Relaxed structures: amorphous SiO2/HfO2 with an oxide layer of 50% Ac and 50% Be

Each slab has the added oxide between SiO2 below and HfO2 above. Learned potentials melted, quenched and relaxed it. DFT then relaxed only its middle, for up to 12 steps.

A slab (Ac4Be4Hf24O106Si24), relaxed in r2SCAN:
162
Lattice="10.5 0 0 0 10.5 0 0 0 29" pbc="T T F"
O 7.79 6.24 5.46
O 4.939 6.402 5.512
O 10.41 6.859 5.45
O 6.233 4.165 5.685
O 9.533 4.225 5.791
O 2.525 7.428 5.835
O 0.733 9.463 5.822
O 2.498 0.951 6
Si 6.339 5.727 6.015
Si 9.263 5.832 6.043
O 10.414 1.648 6.107
O 7.831 2.153 6.082
O 5.089 1.95 6.244
Si 0.988 7.881 6.171
Si 1.001 0.464 6.448
Si 9.294 2.764 6.516
Si 6.422 2.822 6.553
Si 3.802 6.824 6.627
Si 3.625 1.691 6.912
O 2.949 3.075 7.399
O 6.349 5.993 7.622
O 4.55 7.909 7.592
O 3.467 5.588 7.66
O 9.305 6.053 7.667
O 0.857 7.606 7.773
O 1.061 4.887 8.01
O 0.977 0.293 8.054
O 3.947 0.714 8.145
O 9.174 3.035 8.14
O 6.599 3.22 8.14
O 7.126 8.416 8.097
Si 2.572 4.368 8.273
Si 5.906 7.375 8.327
Si 0.24 6.236 8.403
O 9.079 9.995 8.785
O 6.504 0.295 8.89
Si 7.905 3.385 9.117
Si 7.565 9.588 9.116
Si 4.934 0.46 9.407
Si 0.075 10.41 9.35
O 3.066 4.285 9.791
O 7.874 4.86 9.808
O 5.675 7.076 9.901
O 0.087 6.254 9.998
O 10.417 1.326 10.127
O 4.424 9.692 10.226
O 4.738 1.774 10.394
O 0.648 9.343 10.402
O 8.149 2.503 10.487
O 7.302 9.059 10.643
Si 6.483 7.738 11.134
Si 9.298 1.631 11.252
Si 2.921 4.629 11.339
Si 7.874 5.226 11.39
Si 0.25 5.66 11.485
O 7.84 6.865 11.5
O 1.329 4.455 11.644
Ac 2.747 9.004 11.647
O 2.411 1.433 11.776
Si 4 1.946 11.813
O 8.658 0.389 11.971
O 9.385 4.987 12.048
O 3.28 6.054 12.012
O 3.847 3.563 12.143
O 6.769 4.606 12.308
O 0.811 6.905 12.354
O 5.595 7.785 12.428
O 10.294 2.294 12.457
Ac 9.325 8.889 12.832
Si 1.187 1.51 12.914
O 4.721 1.271 13.038
Be 2.14 6.405 13.054
O 0.981 10.44 13.284
O 4.042 9.292 13.715
Be 5.037 8.159 13.815
Ac 5.218 4.922 14.033
Be 4.584 0.142 14.053
O 1.652 2.34 14.235
O 2.455 6.652 14.464
O 7.063 3.15 14.731
Ac 9.432 3.769 14.743
O 0.424 8.406 14.741
O 7.598 9.012 14.879
Be 0.608 9.997 14.93
O 0.082 5.74 15.029
O 5.468 7.193 14.958
O 9.586 0.142 15.066
Si 1.066 7.001 15.294
O 4.606 0.664 15.513
O 4.284 3.224 15.563
Hf 2.929 1.698 15.716
O 7.897 5.861 15.942
Si 8.394 10.041 15.94
O 1.552 0.103 16.061
Hf 6.005 2.258 16.07
Hf 6.909 7.597 16.217
O 7.25 0.557 16.565
O 1.387 7.238 16.871
O 8.679 8.853 17.084
O 6.563 3.84 17.332
O 9.416 3.608 17.409
O 5.79 8.795 17.462
O 2.546 1.789 17.649
O 2.372 4.601 17.58
O 9.673 0.801 17.815
Hf 8.263 5.247 17.835
Hf 1.018 0.356 18.029
O 5.218 1.653 18.056
O 6.855 6.69 18.293
Hf 6.288 0.01 18.503
Hf 1.762 6.177 18.454
O 9.743 6.527 18.559
O 3.601 6.85 18.907
Hf 9.345 8.396 18.996
Hf 9.339 2.424 19.057
Hf 6.035 3.138 19.119
Hf 2.369 3.245 19.057
Hf 5.286 7.726 19.168
O 7.487 1.585 19.265
O 0.595 9.302 19.294
O 0.79 1.854 19.409
O 4.688 9.638 19.54
O 4.235 3.951 19.588
O 7.841 4.176 19.58
O 0.901 4.552 19.619
O 7.647 9.344 19.588
O 2.485 2.969 21.217
O 5.983 2.968 21.217
O 9.484 2.969 21.218
O 2.482 8.219 21.218
O 5.985 8.219 21.22
O 9.484 8.219 21.22
O 2.485 0.244 21.413
O 5.987 0.243 21.413
O 9.484 0.243 21.418
O 2.488 5.494 21.41
O 5.984 5.494 21.413
O 9.485 5.492 21.417
Hf 0.736 4.38 21.701
Hf 4.235 4.38 21.702
Hf 7.733 4.38 21.702
Hf 0.735 9.629 21.705
Hf 4.235 9.631 21.702
Hf 7.734 9.63 21.707
Hf 2.486 1.716 22.8
Hf 5.986 1.714 22.8
Hf 9.485 1.715 22.802
Hf 2.486 6.964 22.8
Hf 5.984 6.964 22.803
Hf 9.486 6.964 22.803
O 0.736 0.567 23.227
O 4.236 0.568 23.227
O 7.734 0.567 23.231
O 0.736 3.006 23.171
O 4.235 3.008 23.173
O 7.731 3.007 23.172
O 0.738 5.815 23.226
O 4.236 5.817 23.229
O 7.733 5.818 23.227
O 0.735 8.254 23.175
O 4.231 8.258 23.172
O 7.734 8.257 23.178

A slab (Ac4Be4Hf24O106Si24), relaxed in r2SCAN:
162
Lattice="10.5 0 0 0 10.5 0 0 0 29" pbc="T T F"
O 7.074 5.351 5.432
O 8.519 3.264 5.503
O 4.987 6.878 5.592
O 9.658 9.838 5.623
O 0.181 1.954 5.771
O 0.359 4.674 5.784
O 10.15 7.222 5.795
O 5.812 2.971 5.87
O 3.707 4.437 5.907
O 2.232 6.563 5.862
O 7.643 7.976 5.872
Si 7.146 3.866 6.1
Si 6.57 6.749 6.082
Si 9.993 3.36 6.194
Si 3.713 6.039 6.255
Si 9.18 8.419 6.299
Si 0.029 0.477 6.423
Si 0.732 6.16 6.363
O 3.584 1.677 6.515
Si 4.358 3.107 6.604
O 1.559 10.446 6.631
Si 2.772 0.63 7.473
O 7.267 3.893 7.725
O 6.54 6.491 7.671
O 9.819 3.483 7.806
O 9.779 0.637 7.867
O 3.912 6.239 7.859
O 9.44 8.628 7.918
O 0.684 6.24 7.993
O 3.672 9.899 8.075
O 4.418 3.445 8.174
O 2.139 1.494 8.701
Si 8.556 4.02 8.68
Si 5.299 6.483 8.682
Si 9.726 9.904 8.944
O 8.817 5.601 9.003
O 5.246 8.005 9.286
Si 10.392 6.031 9.39
Si 4.345 9.344 9.448
O 0.703 9.754 9.571
Si 4.621 3.725 9.737
O 5.19 5.289 9.82
O 8.508 3.112 10.015
O 0.876 4.963 10.144
O 8.638 10.198 10.109
O 5.01 0.093 10.164
Si 2.082 2.067 10.187
O 0.549 2.419 10.432
O 3.133 3.286 10.394
O 3.091 8.875 10.403
O 5.638 2.76 10.463
O 10.264 7.247 10.518
Be 5.847 1.28 10.619
Si 1.772 9.72 10.751
Si 9.643 2.789 11.135
O 2.293 0.732 11.189
Si 8.206 0.27 11.606
O 6.728 0.835 11.776
Si 0.97 4.713 11.783
O 9.229 1.484 11.985
O 9.935 4.137 11.979
Si 0.483 7.469 11.979
O 1.147 8.952 12.028
O 1.487 6.212 12.217
O 8.337 9.568 12.676
O 1.809 3.746 12.768
O 5.711 8.691 13.004
Ac 4.151 0.06 13.158
O 7.712 7.09 13.201
O 10.217 7.372 13.385
Si 7.257 8.631 13.458
O 8.912 5.011 14.136
Si 8.979 6.602 14.107
Be 4.914 7.874 14.168
O 3.571 8.554 14.347
Si 2.175 3.932 14.404
Ac 6.142 4.422 14.543
O 3.347 5.032 14.516
O 2.666 2.429 14.837
O 5.145 1.145 14.934
O 5.653 6.824 15.011
O 7.272 9.025 15.038
O 0.904 4.459 15.335
O 8.051 2.774 15.452
Ac 1.989 7.131 15.505
O 8.966 7.151 15.608
Hf 9.252 4.247 16.041
O 0.723 9.054 15.998
Ac 7.605 0.609 16.231
Hf 3.889 1.917 16.355
O 4.997 3.621 16.407
O 7.492 5.219 16.41
Hf 7.058 7.269 16.445
O 2.816 0.407 17.263
O 10.215 2.943 17.452
O 5.529 1.02 17.588
O 5.927 8.777 17.596
O 9.699 0.323 17.716
O 10.036 5.51 17.662
O 2.555 5.774 17.739
O 5.603 6.233 17.704
Hf 0.994 9.782 17.698
O 2.752 8.446 17.766
O 2.905 3.165 17.906
Hf 4.358 4.642 18.024
Hf 1.106 4.18 18.229
Hf 4.311 9.759 18.224
O 7.955 7.619 18.416
O 7.994 2.886 18.976
O 0.549 8.108 18.951
O 5.709 3.627 19.113
Hf 9.645 1.696 19.171
Be 7.205 4.181 19.165
Hf 9.585 6.722 19.177
Hf 2.539 7.112 19.319
Hf 6.027 7.236 19.327
Hf 6.207 1.673 19.405
O 4.325 8.292 19.681
O 0.974 0.484 19.755
O 4.492 0.489 19.831
O 7.818 0.507 19.773
O 0.83 2.943 19.771
O 7.701 5.521 19.786
O 0.927 5.65 19.806
O 4.221 5.758 19.812
Be 1.793 1.784 20.06
O 2.559 1.62 21.445
O 6.065 1.617 21.444
O 9.562 1.619 21.448
O 2.559 6.871 21.446
O 6.064 6.867 21.441
O 9.565 6.868 21.442
O 2.563 4.341 21.641
O 6.063 4.339 21.634
O 9.563 4.34 21.643
O 2.562 9.592 21.643
O 6.064 9.589 21.637
O 9.562 9.591 21.638
Hf 0.811 0.206 21.93
Hf 4.313 0.204 21.927
Hf 7.813 0.206 21.928
Hf 0.813 5.456 21.93
Hf 4.313 5.455 21.925
Hf 7.813 5.454 21.924
Hf 2.563 2.868 23.03
Hf 6.062 2.869 23.027
Hf 9.562 2.868 23.034
Hf 2.562 8.119 23.031
Hf 6.063 8.117 23.027
Hf 9.562 8.118 23.027
O 0.812 1.574 23.405
O 4.312 1.572 23.399
O 7.813 1.574 23.404
O 0.81 6.823 23.404
O 4.314 6.821 23.4
O 7.814 6.823 23.397
O 0.813 4.016 23.457
O 4.314 4.014 23.453
O 7.809 4.016 23.454
O 0.81 9.266 23.455
O 4.313 9.263 23.454
O 7.811 9.265 23.455

A slab (Ac4Be4Hf24O106Si24), relaxed in r2SCAN:
162
Lattice="10.5 0 0 0 10.5 0 0 0 29" pbc="T T F"
O 1.726 0.815 5.37
O 8.563 4.352 5.423
O 8.873 7.211 5.503
O 9.904 9.843 5.491
O 4.494 1.259 5.568
O 7.326 1.817 5.694
O 9.898 2.016 5.728
O 2.766 3.223 5.751
Si 0.227 0.651 6.032
O 5.592 3.574 5.975
O 6.58 5.995 6.032
Si 2.967 1.622 6.062
Si 8.563 2.838 6.109
Si 8.208 5.837 6.079
Si 5.797 2.002 6.236
O 1.761 5.754 6.255
Si 9.53 8.482 6.318
Si 2.728 4.519 6.704
Si 5.654 4.928 6.84
O 0.451 7.987 6.872
O 4.114 5.325 6.966
Si 1.43 6.865 7.407
O 8.553 8.902 7.532
O 0.432 0.506 7.647
O 8.64 5.703 7.65
O 2.876 1.287 7.656
O 8.455 3.114 7.723
O 5.712 1.647 7.807
O 2.737 7.598 8.037
O 2.188 3.916 8.12
O 6.353 4.644 8.287
Si 7.969 4.474 8.497
Si 1.719 0.686 8.631
O 0.811 6.047 8.659
O 6.681 10.021 8.95
Si 8.082 9.222 9.029
Si 5.947 0.928 9.2
O 2.406 9.812 9.216
Si 1.492 4.736 9.317
Si 3.198 8.383 9.398
O 4.78 8.053 9.526
O 7.488 7.771 9.629
O 1.271 1.64 9.887
O 9.368 9.508 9.898
O 6.828 1.999 10.018
O 8.32 4.625 10.039
O 4.581 0.702 10.056
Si 6.093 7.636 10.481
O 1.472 4.579 10.819
O 6.121 6.031 10.885
O 2.617 7.884 10.872
Si 7.405 5.123 11.339
Ac 10.032 7.645 11.385
Si 4.197 0.835 11.635
Si 1.245 1.657 11.553
Si 6.908 2.164 11.614
O 6.139 8.605 11.728
O 2.842 1.658 11.903
O 0.335 0.343 11.953
O 8.266 1.438 12.035
O 6.879 3.726 12.007
O 3.831 9.865 12.245
O 5.537 1.522 12.303
O 8.425 5.926 12.269
Si 3.033 8.402 12.407
O 0.527 2.727 12.514
O 8.796 9.33 12.485
Si 9.338 0.362 12.632
O 1.548 8.384 13.049
Be 5.36 8.924 13.01
O 4.195 7.725 13.281
Si 0.369 3.236 14.084
O 9.982 7.293 14.095
O 6.068 9.748 14.137
O 9.164 0.534 14.218
O 9.389 3.853 14.215
Hf 7.867 9.053 14.324
O 1.573 4.248 14.438
O 7.168 7.246 14.429
Hf 8.451 5.626 14.573
Si 0.862 8.047 14.581
O 6.63 4.719 14.808
O 0.712 2.077 15.248
Ac 6.529 2.374 15.322
O 1.976 7.188 15.321
O 0.615 9.447 15.299
Ac 5.066 6.49 15.413
O 4.208 2.635 15.811
Hf 2.477 3.399 16.054
Hf 10.148 0.465 16.172
O 8.502 9.285 16.15
O 3.166 5.233 16.448
O 8.469 1.547 16.499
O 8.665 5.762 16.481
Be 2.072 6.342 16.546
O 6.246 7.383 17.585
O 1.116 0.715 17.728
O 6.821 3.469 17.75
O 6.529 0.115 17.91
O 1.498 6.58 17.944
O 1.956 3.216 18.026
Hf 7.708 8.852 17.96
O 9.342 3.482 18.056
Hf 8.167 5.156 18.289
O 9.167 10.322 18.38
Be 2.305 1.661 18.543
Hf 8.051 1.79 18.467
O 8.992 7.425 18.61
O 3.849 1.309 18.838
Be 2.502 5.806 18.863
O 3.995 5.87 19.025
Ac 4.863 3.566 19.221
O 4.233 8.826 19.374
Hf 5.238 0.018 19.467
Hf 0.274 0.162 19.506
Hf 0.28 3.503 19.457
Hf 0.198 6.981 19.477
Hf 5.38 7.222 19.473
O 9.61 5.23 19.719
O 6.699 5.47 19.792
O 9.534 1.838 19.865
O 1.024 8.808 19.913
O 6.813 8.826 19.917
O 6.588 1.742 19.958
O 1.56 1.772 20
O 1.602 5.244 19.992
O 0.277 0.057 21.608
O 5.526 0.058 21.614
O 0.28 3.557 21.607
O 5.53 3.558 21.613
O 0.278 7.059 21.609
O 5.527 7.06 21.614
O 2.805 0.059 21.808
O 8.055 0.059 21.811
O 2.809 3.558 21.807
O 8.057 3.559 21.811
O 2.806 7.058 21.808
O 8.055 7.061 21.811
Hf 1.694 1.809 22.091
Hf 6.944 1.81 22.099
Hf 1.696 5.307 22.092
Hf 6.945 5.309 22.097
Hf 1.693 8.808 22.092
Hf 6.942 8.81 22.101
Hf 4.277 0.058 23.198
Hf 9.531 0.058 23.195
Hf 4.28 3.557 23.198
Hf 9.532 3.558 23.195
Hf 4.278 7.057 23.198
Hf 9.531 7.059 23.195
O 0.326 1.809 23.563
O 3.133 1.809 23.621
O 5.575 1.808 23.57
O 8.385 1.81 23.624
O 0.327 5.306 23.563
O 3.134 5.308 23.622
O 5.575 5.308 23.568
O 8.387 5.311 23.623
O 0.326 8.809 23.566
O 3.133 8.808 23.62
O 5.574 8.808 23.573
O 8.386 8.81 23.624

A slab (Ac4Be4Hf24O106Si24), relaxed in r2SCAN:
162
Lattice="10.5 0 0 0 10.5 0 0 0 29" pbc="T T F"
O 9.453 1.031 5.448
O 0.976 9.902 5.44
O 2.692 1.472 5.46
O 9.105 8.671 5.647
O 3.424 9.337 5.633
O 3.265 4.152 5.683
O 4.354 6.725 5.706
O 8.498 3.562 5.829
Si 9.963 10.041 5.959
O 0.69 3.065 6.078
O 5.934 4.643 6.118
Si 2.359 10.477 6.055
Si 9.647 2.476 6.243
Si 2.338 2.895 6.21
O 8.193 6.123 6.173
Si 4.397 5.188 6.321
Si 4.208 8.184 6.453
Si 7.524 4.675 6.558
O 5.645 8.907 6.731
Si 8.807 7.499 6.78
O 10.143 7.243 7.643
O 9.979 10.101 7.582
O 2.252 0.192 7.687
O 9.347 2.107 7.806
O 2.799 2.696 7.767
O 3.351 7.867 7.806
O 7.481 0.161 7.933
O 3.961 5.355 7.889
O 7.769 8.031 7.887
Si 6.704 9.219 7.917
O 7.533 4.379 8.144
Si 9.003 0.622 8.363
Si 2.952 1.328 8.632
Si 3.072 6.487 8.642
O 1.5 6.109 8.775
O 4.458 0.77 8.895
Si 0.432 7.334 9.07
O 5.899 9.18 9.336
O 1.505 8.533 9.517
Si 7.773 4.061 9.68
O 9.598 0.619 9.87
O 1.909 1.262 9.904
O 6.8 2.744 9.852
Si 4.923 10.222 10.076
O 9.265 3.937 10.154
O 3.508 6.905 10.157
O 7.101 5.32 10.501
O 10.138 7.187 10.463
Si 0.498 0.861 10.741
Si 2.638 8.207 10.695
O 3.697 9.447 10.816
O 5.658 0.688 11.171
Si 6.033 2.269 11.172
O 4.713 3.174 11.47
Ac 0.539 4.366 11.56
O 6.971 7.807 11.649
Be 0.154 8.267 11.575
O 0.374 2.084 11.749
O 0.534 9.982 11.66
Si 6.788 6.178 11.781
O 1.805 7.813 12.045
O 7.1 2.599 12.338
O 2.879 4.992 12.31
O 5.429 5.615 12.431
Si 4.33 4.381 12.508
O 9.524 8.334 12.781
Si 8.004 7.884 12.951
O 7.866 6.196 13.108
O 8.755 0.688 13.44
Si 8.134 2.184 13.473
O 9.224 3.388 13.573
Hf 0.201 10.081 13.78
O 4.528 3.883 14.044
O 1.223 3.966 14.203
O 7.233 8.681 14.157
O 1.603 0.743 14.284
Ac 2.587 6.716 14.432
O 7.246 2.095 14.847
Si 10.286 3.604 14.819
O 4.944 7.226 14.89
O 0.952 8.51 14.895
Be 5.783 8.472 14.853
Hf 7.588 0.12 15.248
Ac 6.435 5.106 15.248
Ac 2.957 2.368 15.284
O 9.677 4.952 15.501
O 9.403 9.898 15.49
O 5.609 9.887 15.579
O 10.211 2.397 15.876
O 1.491 5.965 16.716
O 4.771 4.57 16.785
Si 10.4 5.664 16.781
Hf 10.489 8.807 16.781
O 9.553 7.018 16.86
O 1.876 3.425 17.126
O 7.448 0.567 17.218
O 7.002 8.252 17.361
O 1.886 8.75 17.496
O 2.59 0.979 17.623
O 7.275 4.821 17.632
Hf 5.719 9.738 17.623
O 0.205 0.228 17.698
Hf 0.311 2.201 17.797
O 10.27 4.608 18.063
Be 1.665 10.252 18.134
O 5.254 1.049 18.618
Hf 5.311 4.81 18.625
Hf 2.115 4.675 18.661
O 4.473 8.762 18.694
O 9.032 2.476 18.831
O 3.647 6.065 18.824
O 9.756 8.57 18.831
Hf 7.366 1.318 19.074
O 3.848 3.435 19.115
Hf 7.846 7.904 19.108
Hf 2.779 8.006 19.13
Hf 8.425 4.508 19.166
Hf 3.399 1.504 19.304
Be 10.306 7.263 19.467
O 1.389 2.818 19.576
O 6.633 3.165 19.609
O 6.517 6.298 19.631
O 9.113 6.338 19.646
O 1.213 6.555 19.581
O 6.957 9.822 19.566
O 1.977 9.959 19.668
O 2.659 1.151 21.266
O 7.91 1.15 21.268
O 2.659 4.644 21.264
O 7.908 4.647 21.269
O 2.658 8.149 21.262
O 7.907 8.148 21.267
O 5.381 1.145 21.456
O 0.131 1.153 21.463
O 0.129 4.649 21.46
O 5.381 4.642 21.461
O 0.13 8.149 21.462
O 5.38 8.144 21.459
Hf 6.499 2.895 21.749
Hf 1.244 6.398 21.746
Hf 6.495 6.394 21.75
Hf 1.246 9.901 21.748
Hf 6.496 9.896 21.749
Hf 1.249 2.901 21.75
Hf 3.913 1.144 22.85
Hf 3.908 8.144 22.847
Hf 9.162 1.15 22.853
Hf 3.91 4.642 22.85
Hf 9.161 4.647 22.853
Hf 9.158 8.147 22.852
O 2.618 2.899 23.226
O 7.867 2.898 23.226
O 2.614 6.399 23.217
O 7.863 6.401 23.224
O 2.615 9.896 23.221
O 7.865 9.898 23.224
O 5.06 2.891 23.275
O 10.31 2.901 23.279
O 5.055 6.393 23.274
O 10.306 6.397 23.275
O 5.057 9.895 23.271
O 10.307 9.9 23.274

A slab (Ac4Be4Hf24O106Si24), relaxed in r2SCAN:
162
Lattice="10.5 0 0 0 10.5 0 0 0 29" pbc="T T F"
O 9.097 1.572 5.393
O 8.231 4.339 5.481
O 7.171 6.848 5.483
O 8.261 9.441 5.538
O 0.413 10.182 5.782
Si 9.341 0.075 6.044
O 3.192 10.084 6.134
Si 8.939 3.014 6.185
O 5.529 4.785 6.153
Si 7.1 5.345 6.163
Si 7.196 8.347 6.171
O 5.653 8.899 6.188
O 5.599 0.946 6.367
O 2.897 3.779 6.606
O 10.487 3.394 6.695
Si 4.717 10.113 6.754
Si 1.708 10.411 6.766
O 1.726 1.472 7.204
O 7.702 2.66 7.208
Si 4.393 4.19 7.212
Si 1.526 3.075 7.269
Si 6.295 1.896 7.505
O 9.164 0.213 7.661
O 7.541 5.536 7.723
O 7.702 8.119 7.7
O 5.116 2.912 7.907
O 1.435 9.415 8.022
O 4.138 5.215 8.444
O 4.487 10.1 8.363
O 6.744 0.899 8.697
Si 7.386 6.855 8.666
O 1.603 3.578 8.803
Si 8.28 0.438 8.982
O 5.848 6.997 9.165
O 9.002 1.805 9.577
Si 1.466 9.312 9.643
Si 4.979 5.748 9.737
O 8.365 7.05 9.946
O 0.972 7.779 9.909
Si 4.306 10.262 9.943
O 9.007 4.594 10.039
O 8.309 9.718 9.985
O 4.2 1.276 10.316
O 2.939 9.424 10.271
Si 1.411 3.654 10.382
O 5.921 4.59 10.353
O 0.545 10.348 10.52
Si 9.005 3.075 10.551
O 1.531 5.252 10.614
Be 9.086 5.918 10.691
Be 8.061 8.446 10.696
O 5.441 9.512 10.808
O 4.071 6.347 10.945
O 0.097 3.032 11.14
Si 1.139 6.704 11.062
Be 4.085 2.458 11.155
O 2.653 3.094 11.243
O 7.676 2.936 11.497
Si 6.346 3.86 11.787
O 10.165 6.491 11.807
O 7.348 8.178 12.029
Si 0.122 0.09 12.074
O 5.029 3.017 12.239
Si 6.012 9.029 12.218
O 9.07 0.603 12.312
O 2.111 7.21 12.301
Si 3.764 6.841 12.458
O 6.753 4.96 12.88
O 4.801 8.065 12.897
O 0.079 9.146 12.863
O 1.115 1.002 12.981
O 6.479 10.354 13.114
Si 7.944 0.464 13.477
Ac 2.29 3.341 13.62
O 3.824 5.737 13.632
Hf 0.07 7.363 13.689
O 7.83 1.959 14.168
O 0.977 5.619 14.564
O 8.609 10.054 14.683
O 10.417 3.011 14.755
O 8.877 7.205 14.754
Ac 6.146 5.888 14.853
O 1.463 8.191 14.945
Ac 0.764 0.123 15.233
Si 8.849 2.652 15.206
O 2.859 1.82 15.434
O 8.4 4.154 15.724
O 6.172 8.376 15.813
Hf 8.275 8.634 16.034
Hf 10.348 4.764 16.072
Hf 2.104 6.701 16.127
O 9.118 1.688 16.477
O 4.035 6.205 16.469
O 4.736 0.155 16.691
O 1.805 4.755 16.93
O 0.024 6.546 16.896
O 9.941 9.203 16.981
Si 5.563 9.333 17.008
O 6.194 4.694 17.177
Hf 3.383 1.558 17.278
O 1.229 1.435 17.432
Be 10.094 2.065 17.641
O 7.08 9.772 17.586
O 1.897 8.011 17.697
O 8.207 7.165 17.824
O 10.221 3.715 17.902
Hf 4.574 5.221 18.114
O 4.891 8.326 18.168
O 3.615 3.404 18.259
Hf 10.206 7.876 18.473
O 2.975 0.022 18.705
Ac 7.887 4.251 18.784
O 9.609 1.167 18.901
Hf 1.538 4.447 18.951
O 3.117 6.184 19.217
Hf 2.989 8.259 19.246
Hf 7.74 0.472 19.276
Hf 1.147 0.696 19.305
Hf 6.985 7.929 19.25
O 6.786 2.216 19.369
O 8.743 8.997 19.512
O 0.429 6.014 19.621
O 6.089 6.043 19.61
O 0.951 9.191 19.732
O 1.158 2.635 19.819
O 6.18 9.662 19.876
O 2.161 0.744 21.371
O 7.413 0.752 21.378
O 2.164 4.248 21.372
O 7.414 4.242 21.378
O 2.163 7.746 21.376
O 7.413 7.746 21.377
O 4.886 0.747 21.567
O 10.134 0.746 21.567
O 4.886 4.245 21.571
O 10.136 4.247 21.569
O 4.887 7.745 21.572
O 10.134 7.747 21.57
Hf 0.75 2.497 21.853
Hf 6.003 2.496 21.863
Hf 0.751 5.997 21.859
Hf 6 5.995 21.861
Hf 0.751 9.496 21.857
Hf 6 9.498 21.858
Hf 3.414 0.745 22.956
Hf 8.666 0.746 22.961
Hf 3.414 4.244 22.959
Hf 8.666 4.245 22.962
Hf 3.415 7.745 22.96
Hf 8.665 7.746 22.961
O 2.12 2.497 23.326
O 7.371 2.499 23.341
O 2.12 5.997 23.334
O 7.371 5.997 23.334
O 2.12 9.5 23.331
O 7.37 9.5 23.331
O 4.561 2.494 23.385
O 9.814 2.495 23.382
O 4.561 5.995 23.385
O 9.812 5.996 23.385
O 4.561 9.495 23.382
O 9.812 9.496 23.385

A slab (Ac4Be4Hf24O106Si24), relaxed in r2SCAN:
162
Lattice="10.5 0 0 0 10.5 0 0 0 29" pbc="T T F"
O 8.393 4.509 5.307
O 8.244 7.063 5.297
O 7.973 9.884 5.382
O 0.347 5.81 5.518
O 7.394 2.097 5.649
O 5.726 4.216 5.782
O 3.001 4.612 5.811
Si 9.213 5.822 5.833
O 9.852 1.128 5.985
Si 7.237 3.66 6.086
Si 8.273 8.459 6.139
Si 8.248 0.815 6.158
O 0.649 3.451 6.229
Si 1.443 4.853 6.322
O 4.195 2.248 6.418
Si 4.308 3.884 6.505
O 9.821 8.393 6.575
Si 0.405 1.994 6.866
O 1.873 1.411 7.116
O 1.326 9.439 7.385
Si 3.43 1.327 7.506
O 9.158 5.789 7.46
O 7.431 8.527 7.554
O 3.8 10.243 7.611
O 7.784 0.582 7.712
O 7.485 3.846 7.699
O 1.698 5.361 7.852
Si 0.031 8.687 7.978
O 4.382 4.26 8.109
O 3.086 7.684 8.173
Si 2.68 9.255 8.233
O 10.147 2.132 8.261
Si 8.338 4.94 8.557
Si 7.905 9.722 8.592
Si 1.965 6.646 8.791
O 0.535 7.417 8.848
O 9.495 9.501 8.922
O 3.798 1.893 8.978
Si 3.384 3.455 9.245
O 1.719 3.371 9.423
Si 0.085 3.053 9.546
O 9.581 4.361 9.498
O 7.463 5.893 9.464
O 2.4 9.596 9.794
O 6.97 9.889 9.84
O 2.512 6.164 10.254
O 5.149 6.484 10.424
O 3.959 4.032 10.642
Si 6.724 6.44 10.793
O 10.202 2.434 10.984
Si 3.887 5.652 11.016
Be 7.101 9.271 11.182
O 7.452 7.783 11.274
Si 1.732 9.53 11.29
O 0.493 8.556 11.435
O 1.266 0.561 11.584
O 6.942 2.813 11.817
O 7.154 5.45 11.995
Ac 9.863 6.683 12.047
Si 0.101 1.462 12.226
O 2.973 9.218 12.308
O 6.907 10.151 12.404
Ac 5.074 1.61 12.474
O 4.084 5.713 12.584
Si 7.206 4.029 12.804
O 9.348 0.646 12.927
O 1.351 6.233 13.145
O 0.684 2.3 13.483
Si 7.89 0.178 13.581
O 8.594 4.083 13.607
O 3.288 3.526 13.813
O 5.836 4.026 13.807
Si 4.32 4.774 13.914
Si 3.037 9.561 13.923
O 4.302 0.069 14.108
O 6.916 1.257 14.312
Be 1.83 3.26 14.416
Be 9.791 3.453 14.387
O 1.685 10.283 14.364
Si 0.848 5.949 14.64
O 0.575 4.353 14.714
O 9.943 6.809 14.682
O 8.161 9.499 14.685
O 3.455 8.309 14.866
O 4.281 5.757 15.152
Hf 0.428 1.036 15.353
O 9.395 2.308 15.4
Be 3.251 6.863 15.37
O 7.312 6.915 15.592
O 1.903 2.406 15.784
Ac 5.664 9.413 15.833
O 1.827 6.378 15.86
Hf 9.049 8.102 15.967
O 10.431 9.677 16.157
Ac 7.156 2.686 16.356
O 5.974 0.826 17.285
Hf 6.583 6.338 17.311
O 0.576 1.128 17.444
O 5.794 4.457 17.376
O 5.109 7.669 17.386
Hf 1.57 9.552 17.546
O 3.334 10.462 17.549
O 0.378 4.381 17.615
O 10.451 7.581 17.58
O 7.842 8.215 17.644
Hf 1.785 2.897 17.764
O 2.61 7.908 17.852
O 2.915 4.692 18.001
Hf 1.504 6.178 18.122
O 8.267 5.635 18.291
O 8.612 2.472 18.401
Hf 4.744 0.827 18.849
O 3.407 2.4 18.808
Hf 9.791 1.02 19.042
Hf 4.628 4.171 19.055
Hf 9.48 4.247 19.058
Hf 9.073 7.633 19.155
Hf 4.205 7.761 19.227
O 1.118 10.041 19.392
O 5.783 2.56 19.523
O 5.433 6.126 19.456
O 9.101 9.717 19.487
O 0.637 2.54 19.567
O 0.052 5.926 19.635
O 5.17 9.527 19.642
O 2.514 6.631 19.919
O 7.83 7 20.635
O 10.184 7.935 20.932
O 9.558 3.821 21.038
O 4.486 4.308 21.174
Hf 0.411 9.838 21.248
O 4.503 0.928 21.334
O 7.117 0.926 21.283
O 9.824 1.031 21.312
O 7.014 4.373 21.293
O 4.553 7.778 21.298
O 1.732 4.401 21.517
Hf 1.062 6.397 21.5
Hf 5.993 2.655 21.67
Hf 6.099 6.188 21.7
O 1.804 0.742 21.841
Hf 0.661 2.599 21.777
O 1.825 8.345 22.047
Hf 5.9 9.867 22.012
Hf 8.675 7.609 22.371
O 6.699 8.136 22.501
Hf 8.586 4.301 22.695
O 9.978 6.034 22.707
Hf 8.454 0.988 22.848
Hf 3.28 4.403 22.819
O 9.414 9.509 22.81
Hf 3.379 1.124 22.98
Hf 3.52 7.75 22.956
O 4.626 2.725 23.21
O 7.347 2.74 23.178
O 4.705 6.016 23.219
O 7.548 5.975 23.197
O 9.822 2.658 23.329
O 2.25 6.159 23.261
O 2.149 2.733 23.382
O 4.081 9.705 23.405
O 6.837 0.045 23.587
